Relaxed crystal structures

Mn5Fe5Ga2 (C2/m), relaxed in r2SCAN:
{"group": "C2/m", "cell": {"a": 11.277, "b": 3.847, "c": 8.133, "beta": 117.47}, "sites": [["Mn", "2a", 0, 0, 0], ["Mn", "4i", 0.081, 0, 0.7492], ["Mn", "4i", 0.2475, 0, 0.2526], ["Fe", "2d", 0, 0.5, 0.5], ["Fe", "4i", 0.3313, 0, 1.0032], ["Fe", "4i", 0.4171, 0, 0.7435], ["Ga", "4i", 0.1603, 0, 0.502]]}

Ti4Mn3Fe3Ni2 (P-6m2), relaxed in r2SCAN:
{"group": "P-6m2", "cell": {"a": 4.932, "c": 7.778}, "sites": [["Ti", "2h", "1/3", "2/3", 0.1927], ["Ti", "2i", "2/3", "1/3", 0.3093], ["Ni", "2g", 0, 0, 0.2496], ["Mn", "3j", 0.8319, 0.1681, 0], ["Fe", "3k", 0.1693, 0.8307, 0.5]]}

Zr4Mn3Fe2Ni2Ru (Amm2), relaxed in r2SCAN:
{"group": "Amm2", "cell": {"a": 8.183, "b": 5.092, "c": 8.982}, "sites": [["Zr", "4c", 0.1929, 0, 0.3333], ["Zr", "4c", 0.3117, 0, 0.667], ["Ni", "4c", 0.2468, 0, -0.0034], ["Mn", "2a", 0, 0, 0.8309], ["Mn", "4d", 0, 0.7492, 0.0824], ["Ru", "2b", 0.5, 0, 0.1717], ["Fe", "4e", 0.5, 0.2487, 0.9208]]}

Zr4Mn3Fe3Pd2 (P-6m2), relaxed in r2SCAN:
{"group": "P-6m2", "cell": {"a": 5.186, "c": 8.45}, "sites": [["Zr", "2h", "1/3", "2/3", 0.1914], ["Zr", "2i", "2/3", "1/3", 0.3131], ["Pd", "2g", 0, 0, 0.2515], ["Mn", "3j", 0.8304, 0.1696, 0], ["Fe", "3k", 0.1725, 0.8275, 0.5]]}

Zr4Mn3Fe2Ni2Ru (Amm2), relaxed in r2SCAN:
{"group": "Amm2", "cell": {"a": 8.125, "b": 5.055, "c": 8.824}, "sites": [["Zr", "4c", 0.1927, 0, 0.3333], ["Zr", "4c", 0.3179, 0, 0.6636], ["Fe", "4c", 0.253, 0, 0.995], ["Mn", "2a", 0, 0, 0.829], ["Mn", "4d", 0, 0.7528, 0.0837], ["Ru", "2b", 0.5, 0, 0.1656], ["Ni", "4e", 0.5, 0.252, 0.9141]]}

Zr4Mn3Fe3Ni2 (R-3m), relaxed in r2SCAN:
{"group": "R-3m", "cell": {"a": 5.048, "c": 24.812}, "sites": [["Zr", "6c", 0, 0, 0.0647], ["Zr", "6c", 0, 0, 0.4385], ["Ni", "6c", 0, 0, 0.2499], ["Mn", "9e", 0.5, 0, 0], ["Fe", "9d", 0.5, 0, 0.5]]}

Sc2Zr2Mn3Ni3Ru2 (P-6m2), relaxed in r2SCAN:
{"group": "P-6m2", "cell": {"a": 4.985, "c": 8.361}, "sites": [["Zr", "2h", "1/3", "2/3", 0.1922], ["Sc", "2i", "2/3", "1/3", 0.3256], ["Ru", "2g", 0, 0, 0.2514], ["Mn", "3j", 0.8289, 0.1711, 0], ["Ni", "3k", 0.1687, 0.8313, 0.5]]}

Zr4Mn3Fe3Ni2 (P63/mmc), relaxed in r2SCAN:
{"group": "P6_3/mmc", "cell": {"a": 5.046, "c": 16.55}, "sites": [["Zr", "4e", 0, 0, 0.0929], ["Zr", "4f", "1/3", "2/3", 0.8467], ["Ni", "4f", "1/3", "2/3", 0.1241], ["Fe", "6g", 0.5, 0, 0], ["Mn", "6h", 0.1661, 0.3322, 0.25]]}

Zr4Mn3Fe3Ni2 (C2/m), relaxed in r2SCAN:
{"group": "C2/m", "cell": {"a": 8.675, "b": 5.038, "c": 8.768, "beta": 107.99}, "sites": [["Zr", "4i", 0.0669, 0, 0.1874], ["Zr", "4i", 0.4404, 0, 0.3146], ["Mn", "4i", 0.7549, 0, 0.2478], ["Mn", "2b", 0, 0.5, 0], ["Ni", "4e", 0.25, 0.25, 0], ["Fe", "2c", 0, 0, 0.5], ["Fe", "4f", 0.25, 0.25, 0.5]]}
